Relaxed structures: Fm-3m ZrN(100) on Cmcm NiB(010)

8 cells of ZrN(100) on 9 of NiB(010), with [010] along [100]; the film is strained by −3.1% and −4.8% in the plane and +1.3% along its normal. The learned potential PET-MAD placed the film on the substrate, for up to three pairs of terminations. DFT then relaxed up to 6 Å on each side of the interface, with the rest of the substrate held and the rest of the film rigid, and the same atoms of each slab alone.

The interface (54 B, 48 N, 54 Ni and 48 Zr atoms), relaxed in r2SCAN+rVV10:
204
Lattice="8.7238 0 0 0 8.877 0 0 0 38.4" pbc="T T F"
Ni 0.002 0.741 7.38
Ni 2.91 0.741 7.38
Ni 5.818 0.741 7.38
Ni 0.002 3.7 7.38
Ni 2.91 3.7 7.38
Ni 5.818 3.7 7.38
Ni 0.002 6.659 7.38
Ni 2.91 6.659 7.38
Ni 5.818 6.659 7.38
B 1.454 2.22 7.79
B 4.362 2.22 7.79
B 7.27 2.22 7.79
B 1.454 5.179 7.79
B 4.362 5.179 7.79
B 7.27 5.179 7.79
B 1.454 8.138 7.79
B 4.362 8.138 7.79
B 7.27 8.138 7.79
B 1.455 0.741 8.819
B 4.363 0.741 8.819
B 7.271 0.741 8.819
B 1.455 3.7 8.819
B 4.363 3.7 8.819
B 7.271 3.7 8.819
B 1.455 6.659 8.819
B 4.363 6.659 8.819
B 7.271 6.659 8.819
Ni 2.906 2.22 9.427
Ni 5.814 2.22 9.427
Ni 8.722 2.22 9.427
Ni 2.906 5.179 9.427
Ni 5.814 5.179 9.427
Ni 8.722 5.179 9.427
Ni 2.906 8.138 9.427
Ni 5.814 8.138 9.427
Ni 8.722 8.138 9.427
Ni 1.452 0.74 10.915
Ni 4.359 0.74 10.915
Ni 7.268 0.74 10.915
Ni 1.452 3.699 10.915
Ni 4.359 3.699 10.915
Ni 7.268 3.699 10.915
Ni 1.452 6.658 10.915
Ni 4.359 6.658 10.915
Ni 7.268 6.658 10.915
B 0 2.219 11.477
B 2.908 2.219 11.477
B 5.816 2.219 11.477
B 0 5.178 11.477
B 2.908 5.178 11.477
B 5.816 5.178 11.477
B 0 8.137 11.477
B 2.908 8.137 11.477
B 5.816 8.137 11.477
B 2.916 0.743 12.492
B 5.806 0.743 12.492
B 8.723 0.742 12.478
B 2.916 3.695 12.492
B 5.806 3.695 12.492
B 8.723 3.696 12.478
B 2.923 6.658 12.486
B 5.798 6.658 12.486
B 8.723 6.658 12.48
Ni 1.468 2.219 13.07
Ni 4.362 2.219 13.08
Ni 7.254 2.219 13.07
Ni 1.477 5.177 13.054
Ni 4.362 5.171 13.069
Ni 7.246 5.177 13.054
Ni 1.477 8.137 13.054
Ni 4.362 8.144 13.069
Ni 7.246 8.138 13.054
Ni 8.723 0.736 14.524
Ni 8.723 3.701 14.524
Ni 8.723 6.657 14.525
Ni 2.937 0.739 14.571
Ni 5.785 0.739 14.572
Ni 2.937 3.698 14.572
Ni 5.785 3.698 14.572
Ni 2.959 6.657 14.55
Ni 5.764 6.657 14.55
B 1.408 2.219 15.144
B 7.313 2.219 15.145
B 1.449 5.177 15.101
B 7.272 5.177 15.101
B 1.449 8.138 15.101
B 7.272 8.138 15.101
B 4.361 2.219 15.234
B 4.361 5.186 15.236
B 4.361 8.129 15.235
B 1.412 0.746 16.146
B 7.309 0.746 16.147
B 1.413 3.691 16.147
B 7.309 3.691 16.147
B 1.462 6.657 16.144
B 7.26 6.657 16.144
B 4.361 0.737 16.293
B 4.361 3.7 16.293
B 4.361 6.658 16.363
Ni 2.812 5.169 16.627
Ni 5.909 5.169 16.628
Ni 8.723 5.191 16.602
Ni 2.812 8.146 16.628
Ni 5.909 8.145 16.63
Ni 8.722 8.123 16.602
Ni 2.809 2.217 16.661
Ni 5.911 2.217 16.661
Ni 8.722 2.22 16.782
Zr 4.356 0.029 18.818
Zr 4.356 4.395 18.817
Zr 2.18 6.651 18.894
Zr 6.529 6.651 18.898
Zr 8.717 0.005 19.085
Zr 8.717 4.419 19.083
Zr 2.172 2.212 19.211
Zr 6.538 2.212 19.213
N 8.717 2.212 19.337
N 4.355 2.212 19.444
N 2.175 4.437 19.428
N 6.535 4.437 19.429
N 4.355 6.651 19.409
N 8.717 6.65 19.427
N 2.175 8.864 19.428
N 6.535 8.864 19.428
N 2.173 2.212 21.565
Zr 4.355 2.212 21.628
N 6.537 2.212 21.566
N 4.355 4.432 21.63
N 8.717 4.428 21.552
Zr 2.186 4.452 21.622
Zr 6.524 4.452 21.622
Zr 4.355 6.65 21.563
Zr 8.717 6.65 21.6
N 2.175 6.65 21.593
N 6.535 6.65 21.591
Zr 2.186 8.848 21.622
Zr 6.524 8.848 21.622
N 4.355 8.868 21.63
N 8.717 8.872 21.553
Zr 8.717 2.212 21.662
Zr 2.174 2.212 23.991
N 4.355 2.212 23.991
Zr 6.536 2.212 23.991
N 8.717 2.212 23.991
N 2.174 4.431 23.991
Zr 4.355 4.431 23.991
N 6.536 4.431 23.991
Zr 8.717 4.431 23.991
Zr 2.174 6.65 23.991
N 4.355 6.65 23.991
Zr 6.536 6.65 23.991
N 8.717 6.65 23.991
N 2.174 8.869 23.991
Zr 4.355 8.869 23.991
N 6.536 8.869 23.991
Zr 8.717 8.869 23.991
N 2.174 2.212 26.311
Zr 4.355 2.212 26.311
N 6.536 2.212 26.311
Zr 8.717 2.212 26.311
Zr 2.174 4.431 26.311
N 4.355 4.431 26.311
Zr 6.536 4.431 26.311
N 8.717 4.431 26.311
N 2.174 6.65 26.311
Zr 4.355 6.65 26.311
N 6.536 6.65 26.311
Zr 8.717 6.65 26.311
Zr 2.174 8.869 26.311
N 4.355 8.869 26.311
Zr 6.536 8.869 26.311
N 8.717 8.869 26.311
Zr 2.172 2.209 28.613
Zr 6.534 2.209 28.613
Zr 4.353 4.429 28.613
Zr 8.715 4.429 28.613
Zr 2.172 6.648 28.613
Zr 6.534 6.648 28.613
Zr 4.353 8.867 28.613
Zr 8.715 8.867 28.613
N 4.354 2.209 28.65
N 8.716 2.209 28.65
N 2.173 4.429 28.65
N 6.535 4.429 28.65
N 4.354 6.648 28.65
N 8.716 6.648 28.65
N 2.173 8.867 28.65
N 6.535 8.867 28.65
Zr 4.354 2.211 30.835
Zr 8.716 2.211 30.835
Zr 2.173 4.43 30.835
Zr 6.535 4.43 30.835
Zr 4.354 6.649 30.835
Zr 8.716 6.649 30.835
Zr 2.173 8.869 30.835
Zr 6.535 8.869 30.835
N 2.174 2.211 31.076
N 6.535 2.211 31.076
N 4.354 4.43 31.076
N 8.716 4.43 31.076
N 2.174 6.649 31.076
N 6.535 6.649 31.076
N 4.354 8.869 31.076
N 8.716 8.869 31.076

The strained slab of Fm-3m ZrN(100) alone (48 N and 48 Zr atoms), relaxed in r2SCAN+rVV10:
96
Lattice="8.7238 0 0 0 8.877 0 0 0 25.6" pbc="T T F"
N 4.35 2.207 6.867
N 8.712 2.207 6.867
N 2.169 4.426 6.867
N 6.531 4.426 6.867
N 4.35 6.646 6.867
N 8.712 6.646 6.867
N 2.169 8.865 6.867
N 6.531 8.865 6.867
Zr 2.169 2.207 7.041
Zr 6.531 2.207 7.041
Zr 4.35 4.427 7.041
Zr 8.712 4.427 7.041
Zr 2.169 6.646 7.041
Zr 6.531 6.646 7.041
Zr 4.35 8.865 7.041
Zr 8.712 8.865 7.041
N 2.17 2.208 9.307
Zr 4.351 2.208 9.28
N 6.532 2.208 9.307
Zr 8.713 2.208 9.28
Zr 2.17 4.427 9.28
N 4.351 4.427 9.307
Zr 6.532 4.427 9.28
N 8.713 4.427 9.307
N 2.17 6.646 9.307
Zr 4.351 6.646 9.28
N 6.532 6.646 9.307
Zr 8.713 6.646 9.28
Zr 2.17 8.866 9.28
N 4.351 8.866 9.307
Zr 6.532 8.866 9.28
N 8.713 8.866 9.307
Zr 2.17 2.208 11.64
N 4.351 2.208 11.64
Zr 6.532 2.208 11.64
N 8.713 2.208 11.64
N 2.17 4.427 11.64
Zr 4.351 4.427 11.64
N 6.532 4.427 11.64
Zr 8.713 4.427 11.64
Zr 2.17 6.647 11.64
N 4.351 6.647 11.64
Zr 6.532 6.647 11.64
N 8.713 6.647 11.64
N 2.17 8.866 11.64
Zr 4.351 8.866 11.64
N 6.532 8.866 11.64
Zr 8.713 8.866 11.64
N 2.17 2.208 13.96
Zr 4.351 2.208 13.96
N 6.532 2.208 13.96
Zr 8.713 2.208 13.96
Zr 2.17 4.427 13.96
N 4.351 4.427 13.96
Zr 6.532 4.427 13.96
N 8.713 4.427 13.96
N 2.17 6.647 13.96
Zr 4.351 6.647 13.96
N 6.532 6.647 13.96
Zr 8.713 6.647 13.96
Zr 2.17 8.866 13.96
N 4.351 8.866 13.96
Zr 6.532 8.866 13.96
N 8.713 8.866 13.96
Zr 2.168 2.206 16.261
N 4.35 2.206 16.299
Zr 6.529 2.206 16.261
N 8.712 2.206 16.299
N 2.169 4.425 16.299
Zr 4.349 4.425 16.261
N 6.531 4.425 16.299
Zr 8.71 4.425 16.261
Zr 2.168 6.645 16.261
N 4.35 6.645 16.299
Zr 6.529 6.645 16.261
N 8.712 6.645 16.299
N 2.169 8.864 16.299
Zr 4.349 8.864 16.261
N 6.531 8.864 16.299
Zr 8.71 8.864 16.261
Zr 4.349 2.208 18.483
Zr 8.711 2.208 18.483
Zr 2.168 4.427 18.483
Zr 6.53 4.427 18.483
Zr 4.349 6.646 18.483
Zr 8.711 6.646 18.483
Zr 2.168 8.865 18.483
Zr 6.53 8.865 18.483
N 2.17 2.208 18.724
N 6.531 2.208 18.724
N 4.35 4.427 18.724
N 8.712 4.427 18.724
N 2.17 6.646 18.724
N 6.531 6.646 18.724
N 4.35 8.865 18.724
N 8.712 8.865 18.724
